Relaxed surfaces of SiMn7O16 (Cmmm)

Miller indices refer to the conventional cell with roughly a = 12.3 Å, b = 12.3 Å, c = 2.9 Å. A slab's termination, or an adsorbate's site, needn't be the most stable one. Unless it was free, the lattice is the bulk crystal's, which may come from another functional.

A (010) slab (14 Mn, 32 O and 2 Si atoms, net moment 6.5 μB), relaxed in r2SCAN+U with the first 20 atoms held:
48
Lattice="2.8484 0 0 0 12.3372 0 0 0 25.984" pbc="T T F"
O 0 4.963 11.419
Mn 1.424 6.169 11.412
O 0 7.374 11.419
Mn 1.424 0 11.492
O 0 1.205 11.485
Mn 0 3.084 11.452
Mn 0 9.253 11.452
O 0 11.132 11.485
O 1.424 3.085 12.662
O 1.424 9.252 12.662
O 1.424 6.169 13.322
O 1.424 0 13.411
Si 0 0 14.543
O 0 1.794 14.543
Mn 1.424 3.042 14.543
O 0 4.261 14.543
Mn 0 6.169 14.543
O 0 8.076 14.543
Mn 1.424 9.296 14.543
O 0 10.544 14.543
O 1.424 0 7.174
O 1.424 6.169 7.263
O 0 1.943 8.158
O 0 4.355 8.226
O 0 7.982 8.226
O 0 10.394 8.158
Mn 0 0 8.307
Si 0 6.169 8.27
Mn 1.424 3.13 8.41
Mn 1.424 9.207 8.41
O 1.424 6.169 9.52
O 1.424 0 9.608
O 1.424 3.064 10.23
O 1.424 9.273 10.23
O 1.424 0 15.685
O 1.424 6.169 15.772
O 1.424 3.074 16.403
O 1.424 9.263 16.403
Mn 1.424 0 17.52
Mn 1.424 6.169 17.585
Mn 0 3.081 17.7
Mn 0 9.256 17.7
O 0 1.171 17.758
O 0 4.99 17.822
O 0 7.347 17.822
O 0 11.166 17.758
O 1.424 3.064 18.834
O 1.424 9.273 18.834

A (661) slab (56 Mn, 128 O and 8 Si atoms, net moment 24 μB), relaxed in r2SCAN+U:
192
Lattice="8.7334 0 0 0.0193 19.1925 0 0 0 23.6839" pbc="T T F"
O 5.973 3.409 7.031
O 1.502 3.3 7.089
O 5.094 8.139 7.14
O 5.107 17.625 7.121
O 0.702 17.688 7.066
O 3.241 0.27 7.2
O 7.568 0.317 7.194
O 3.357 5.116 7.207
O 7.809 5.436 7.222
O 1.412 12.853 7.183
O 5.926 12.865 7.173
O 0.626 8.068 7.294
O 3.163 9.859 7.262
O 3.315 14.646 7.263
O 7.775 14.629 7.262
O 7.669 9.855 7.418
Mn 2.274 1.696 7.482
Mn 6.637 1.781 7.48
Mn 4.332 6.528 7.503
Mn 4.331 16.029 7.549
Mn 8.699 16.091 7.501
Mn 2.19 11.266 7.578
Mn 6.668 11.257 7.599
Si 8.698 6.651 7.793
Mn 2.239 4.29 8.412
Mn 6.678 4.396 8.397
Mn 4.372 18.641 8.426
Mn 8.697 18.681 8.399
O 0.952 1.092 8.494
O 5.34 1.091 8.48
O 1.236 5.915 8.542
Mn 4.316 9.087 8.472
O 5.272 10.707 8.54
Mn 2.182 13.843 8.498
Mn 6.669 13.839 8.495
O 3.253 2.704 8.565
O 7.643 2.766 8.558
O 5.636 5.955 8.552
O 3.35 7.489 8.623
Si 8.706 9.102 8.589
O 3.192 12.273 8.64
O 1.236 15.47 8.557
O 5.682 15.453 8.553
O 3.358 17.059 8.622
O 7.729 17.075 8.601
O 0.898 10.676 8.673
O 7.639 12.228 8.75
O 7.783 7.583 8.842
O 5.333 3.638 9.728
O 0.943 3.629 9.754
O 1.247 8.467 9.777
O 5.614 8.46 9.843
O 5.293 13.215 9.8
O 1.273 18.004 9.763
O 5.69 17.991 9.783
O 3.468 0.377 9.9
O 7.818 0.393 9.887
Mn 0.049 2.004 9.893
Mn 4.439 1.988 9.891
O 3.121 5.194 9.914
O 7.494 5.223 9.925
Mn 2.17 6.804 9.946
O 0.867 13.191 9.876
O 3.098 14.76 9.946
Mn 2.144 16.372 9.95
Mn 6.516 6.847 9.988
O 3.431 9.993 9.955
O 7.906 10.016 9.98
Si 0.04 11.609 10.014
Mn 4.395 11.598 9.958
O 7.552 14.738 10.003
Mn 6.582 16.358 9.955
O 1.29 1.354 11.101
O 5.69 1.35 11.115
Mn 0.021 4.531 11.128
Mn 4.4 4.529 11.121
O 0.904 6.185 11.147
O 1.237 10.998 11.139
O 5.291 15.756 11.136
Mn 2.19 18.902 11.128
Mn 6.61 18.9 11.14
O 3.514 2.873 11.225
O 7.867 2.891 11.235
O 5.259 6.178 11.164
Mn 2.164 9.352 11.173
Mn 6.548 9.352 11.202
O 5.678 10.989 11.153
Mn 4.382 14.124 11.16
Si 8.744 14.127 11.173
O 0.857 15.736 11.173
O 3.062 7.71 11.288
O 3.481 12.492 11.292
O 7.917 12.519 11.283
O 7.521 17.248 11.301
O 3.076 17.271 11.266
O 7.406 7.707 11.355
O 1.347 3.876 12.329
O 5.691 3.873 12.396
O 0.886 8.693 12.448
O 1.251 13.528 12.383
O 5.696 13.504 12.418
O 0.855 18.257 12.401
O 5.291 18.284 12.391
O 3.075 0.594 12.531
O 7.515 0.586 12.545
Mn 2.205 2.231 12.482
Mn 6.589 2.231 12.511
O 3.494 5.405 12.52
O 7.848 5.398 12.537
O 5.239 8.711 12.459
Mn 2.162 11.875 12.544
O 3.481 15.02 12.548
O 7.915 15.039 12.511
Si 0.028 16.648 12.511
Mn 4.39 16.652 12.524
Mn 4.353 7.054 12.563
Mn 8.731 7.052 12.555
O 3.063 10.233 12.569
O 7.463 10.229 12.583
Mn 6.583 11.874 12.555
O 0.847 1.568 13.704
O 5.321 1.59 13.729
Mn 2.237 4.736 13.695
Mn 6.583 4.779 13.738
Mn 2.19 14.418 13.729
Mn 6.628 14.404 13.734
O 1.22 16.037 13.681
O 5.674 16.015 13.738
Mn 4.377 19.177 13.726
Si 8.732 19.167 13.67
O 3.138 3.123 13.84
O 1.259 6.36 13.759
O 5.631 6.389 13.77
Mn 4.314 9.595 13.793
Mn 8.704 9.579 13.791
O 0.935 11.191 13.797
O 5.284 11.206 13.784
O 7.905 17.585 13.808
O 7.506 3.117 13.906
O 7.81 7.954 13.93
O 3.082 12.785 13.9
O 7.499 12.771 13.921
O 3.479 17.561 13.884
O 3.419 7.945 13.956
O 0.97 4.001 14.842
O 1.133 18.548 14.934
O 7.855 0.907 15.01
O 5.58 18.502 15.044
O 3.48 0.876 15.144
Si 0.046 2.481 15.095
O 5.403 4.094 15.061
O 3.116 5.628 15.131
O 7.516 5.668 15.142
O 1.109 8.817 15.126
O 5.5 8.879 15.119
O 1.043 13.7 15.083
O 5.414 13.716 15.062
O 3.09 15.322 15.131
O 7.536 15.306 15.127
Mn 4.436 2.496 15.212
O 3.412 10.492 15.204
O 7.801 10.491 15.19
Mn 2.103 16.936 15.189
Mn 6.59 16.933 15.186
Mn 2.075 7.187 15.287
Mn 6.514 7.293 15.271
Mn 0.075 12.094 15.285
Mn 4.4 12.134 15.258
Si 0.054 4.933 15.891
Mn 2.085 0.327 16.084
Mn 6.563 0.317 16.106
Mn 4.441 14.747 16.135
Mn 4.421 5.055 16.181
Mn 2.115 9.802 16.204
Mn 6.479 9.888 16.202
Mn 0.073 14.684 16.183
O 1.083 1.729 16.266
O 5.589 1.725 16.422
O 8.127 3.516 16.39
O 0.997 16.147 16.422
O 5.457 16.13 16.421
O 3.659 3.444 16.544
O 0.944 6.147 16.461
O 5.395 6.467 16.477
O 1.185 11.266 16.49
O 5.511 11.313 16.484
O 2.846 17.911 16.511
O 7.36 17.922 16.501
O 7.25 8.283 16.595
O 8.07 13.088 16.618
O 3.665 13.151 16.562
O 2.78 8.174 16.653

A (100) slab (14 Mn, 32 O and 2 Si atoms, net moment 5.1 μB), relaxed in r2SCAN+U with the first 20 atoms held:
48
Lattice="2.8484 0 0 0 12.3645 0 0 0 26.0287" pbc="T T F"
Mn 0 0 11.515
O 1.424 1.221 11.515
Mn 1.424 3.131 11.515
O 1.424 5.051 11.515
Si 0 6.182 11.515
O 1.424 7.314 11.515
Mn 1.424 9.234 11.515
O 1.424 11.144 11.515
O 0 3.124 12.72
O 0 9.24 12.72
O 0 6.182 13.309
O 0 0 13.422
Mn 1.424 0 14.642
O 1.424 1.881 14.598
Mn 0 3.091 14.599
O 1.424 4.301 14.6
Mn 1.424 6.182 14.557
O 1.424 8.063 14.6
Mn 0 9.273 14.599
O 1.424 10.483 14.598
O 0 0 7.219
O 0 6.182 7.294
O 1.424 1.915 8.245
O 1.424 10.45 8.245
O 1.424 4.274 8.27
O 1.424 8.091 8.27
Mn 1.424 0 8.352
Mn 1.424 6.182 8.431
Mn 0 3.093 8.483
Mn 0 9.271 8.483
O 0 0 9.654
O 0 6.182 9.75
O 0 3.121 10.292
O 0 9.244 10.292
O 0 6.182 15.767
O 0 0 15.893
O 0 3.064 16.473
O 0 9.3 16.473
Si 0 0 17.555
Mn 0 6.182 17.636
O 1.424 1.092 17.833
Mn 1.424 3.074 17.777
Mn 1.424 9.29 17.777
O 1.424 11.272 17.833
O 1.424 4.987 17.89
O 1.424 7.377 17.89
O 0 3.041 18.901
O 0 9.323 18.901

A (310) slab (21 Mn, 48 O and 3 Si atoms, net moment 4.6 μB), relaxed in r2SCAN+U with the first 30 atoms held:
72
Lattice="2.8484 0 0 0 19.5457 0 0 0 26.7248" pbc="T T F"
O 0 15.015 11.221
O 0 5.264 11.258
Mn 0 1.96 11.399
Si 0 11.733 11.399
O 0 18.201 11.54
O 0 8.45 11.578
O 1.424 3.108 11.78
O 1.424 12.807 11.757
Mn 1.424 4.879 12.415
Mn 1.424 14.628 12.362
O 1.424 6.678 12.968
O 1.424 16.441 12.965
O 0 11.167 13.101
O 0 1.398 13.193
Mn 0 7.826 13.351
Mn 0 17.599 13.351
O 0 14.254 13.508
O 0 4.486 13.6
O 1.424 8.974 13.733
O 1.424 18.757 13.736
Mn 1.424 1.024 14.339
Mn 1.424 10.773 14.286
O 1.424 2.846 14.944
O 1.424 12.544 14.921
O 0 7.202 15.123
O 0 16.997 15.161
Si 0 3.92 15.302
Mn 0 13.692 15.302
O 0 10.388 15.443
O 0 0.637 15.48
O 1.804 18.795 6.993
O 2.627 3.402 7.244
O 0.006 12.689 7.388
O 0.782 1.425 7.469
Si 0.372 19.417 7.581
Mn 1.206 3.01 8.41
Mn 1.43 12.727 8.509
O 1.439 14.552 8.727
O 1.335 4.83 8.84
O 0.109 19.042 9.187
O 2.838 9.315 9.314
Mn 0.019 15.634 9.37
Mn 2.782 5.934 9.469
O 2.681 2.593 9.588
O 1.372 7.134 9.593
O 1.45 16.872 9.592
O 0.004 12.296 9.73
Mn 1.414 8.915 10.387
Mn 1.453 18.563 10.402
O 1.426 0.804 11.013
O 1.423 10.672 11.068
O 1.424 5.003 15.626
O 1.424 14.827 15.679
Mn 1.424 6.794 16.253
Mn 1.424 16.566 16.357
O 0 3.369 16.985
O 1.424 8.533 17.037
O 0 13.082 17.09
O 1.424 18.358 17.09
Mn 0 0.022 17.212
Mn 0 9.74 17.252
O 0 6.377 17.401
O 0 16.183 17.435
O 1.424 1.082 17.782
O 1.424 10.796 17.938
Mn 1.424 2.981 18.24
Mn 1.424 12.6 18.269
O 1.424 4.7 18.967
Mn 0 5.945 19.16
O 0 2.584 19.311
O 0 12.587 19.393
O 1.424 6.941 19.702
